Relaxed structures: SrTiO3/SrZr0.5Sn0.5O3 on GdScO3(001)

Each layer is strained to the substrate's lattice, and an alloy is one ordered cell. In a superlattice, the layers' middles were held while the interfaces relaxed.

Bulk SrZr0.5Sn0.5O3, strained in its (001) plane, started from a⁻a⁻c⁺ tilts (SrZr0.5Sn0.5O3), relaxed in r2SCAN:
{"group": "P2_1/c", "cell": {"a": 5.601, "b": 5.601, "c": 10.059, "beta": 123.83}, "sites": [["O", "4e", 0.175, 0.6981, 0.9727], ["O", "4e", 0.2758, 0.202, 0.9735], ["O", "4e", 0.302, 0.5101, 0.7509], ["Sn", "2d", 0.5, 0, 0.5], ["Sr", "4e", 0.2473, 0.5243, 0.2503], ["Zr", "2a", 0, 0, 0]]}

A superlattice of the two layers (72 O, 7 Sn, 24 Sr, 11 Ti and 6 Zr atoms), relaxed in r2SCAN:
120
Lattice="5.601 0 0 0 5.601 0 0.0004 -0.0002 48.5635" pbc="T T T"
O 4.438 4.035 0.003
O 0.089 0.019 1.905
O 2.658 2.79 1.947
Sr 2.833 5.587 1.944
Sr 0.039 2.786 1.954
O 4.203 1.44 3.792
O 4.135 4.225 3.782
Ti 2.897 2.796 3.872
O 1.331 4.173 3.945
Ti 0.091 5.594 3.851
O 1.402 1.356 3.96
Sr 0.031 2.794 5.815
O 2.913 2.806 5.804
Sr 2.832 5.595 5.81
O 5.454 5.598 5.805
O 1.4 1.401 7.645
O 1.4 4.201 7.645
Ti 0 0 7.741
Ti 2.8 2.801 7.741
O 4.201 1.4 7.837
O 4.201 4.2 7.837
O 0.139 0 9.676
Sr 2.799 0 9.676
Sr 0.002 2.8 9.676
O 2.661 2.801 9.676
O 4.201 1.4 11.515
O 4.201 4.2 11.515
Ti 0 0 11.611
Ti 2.801 2.8 11.611
O 1.4 1.401 11.707
O 1.4 4.201 11.707
Sr 2.802 0 13.546
O 5.462 0 13.546
O 2.94 2.8 13.546
Sr 5.599 2.801 13.546
O 1.401 1.433 15.391
O 1.4 4.233 15.39
Ti 2.801 2.744 15.485
Ti 5.599 5.544 15.483
O 4.196 1.428 15.576
O 4.204 4.228 15.575
Sr 2.794 0.013 17.41
Sr 0.002 2.814 17.41
O 2.671 2.799 17.422
O 0.13 5.599 17.416
O 4.237 1.405 19.27
O 4.165 4.207 19.267
Ti 5.599 0.09 19.357
O 1.419 1.351 19.435
Ti 2.793 2.891 19.366
O 1.38 4.152 19.434
Sr 2.808 0.055 21.25
Sr 5.589 2.855 21.249
O 2.92 2.779 21.298
O 5.484 5.574 21.291
O 1.082 1.746 23.309
O 1.742 4.524 23.314
Zr 5.596 0.006 23.396
Sn 2.802 2.806 23.388
O 3.855 1.085 23.451
O 4.521 3.861 23.455
O 0.075 0.009 25.498
Sr 0.012 2.792 25.484
O 2.722 2.808 25.475
Sr 2.789 5.588 25.484
O 1.727 1.049 27.615
O 4.541 1.714 27.554
Zr 2.796 2.796 27.582
O 1.053 3.874 27.613
O 3.887 4.537 27.551
Sn 0.005 5.598 27.584
O 5.578 0.004 29.672
O 2.822 2.806 29.69
Sr 5.593 2.79 29.681
Sr 2.81 5.59 29.681
Zr 0 0 31.778
O 3.856 1.079 31.777
O 1.079 1.745 31.778
Sn 2.801 2.8 31.778
O 4.522 3.856 31.779
O 1.745 4.522 31.779
O 0 0.001 33.885
Sr 2.801 0 33.876
Sr 0 2.8 33.876
O 2.801 2.799 33.867
Sn 0 0 35.974
O 1.721 1.055 35.975
O 4.546 1.721 35.975
Zr 2.801 2.8 35.974
O 1.056 3.88 35.974
O 3.88 4.545 35.974
Sr 2.801 0 38.073
Sr 0 2.801 38.073
O 2.801 2.801 38.082
O 0 5.6 38.063
Zr 0.002 0.004 40.177
O 3.857 1.083 40.181
O 1.076 1.75 40.161
Sn 2.798 2.803 40.169
O 4.518 3.86 40.187
O 1.746 4.526 40.167
O 0.037 0.007 42.287
Sr 2.79 0.013 42.274
Sr 0.005 2.811 42.275
O 2.766 2.791 42.26
O 4.548 1.727 44.35
O 3.876 4.555 44.331
Sn 5.598 0.005 44.386
O 1.716 1.064 44.423
Zr 2.803 2.808 44.357
O 1.055 3.887 44.404
Sr 2.815 0.01 46.5
O 2.882 2.819 46.452
Sr 5.588 2.813 46.499
O 5.522 5.582 46.493
O 1.164 1.569 48.407
O 1.572 4.442 48.432
Ti 0.011 0.002 48.469
O 4.036 1.166 48.537
Sn 2.803 2.802 48.485
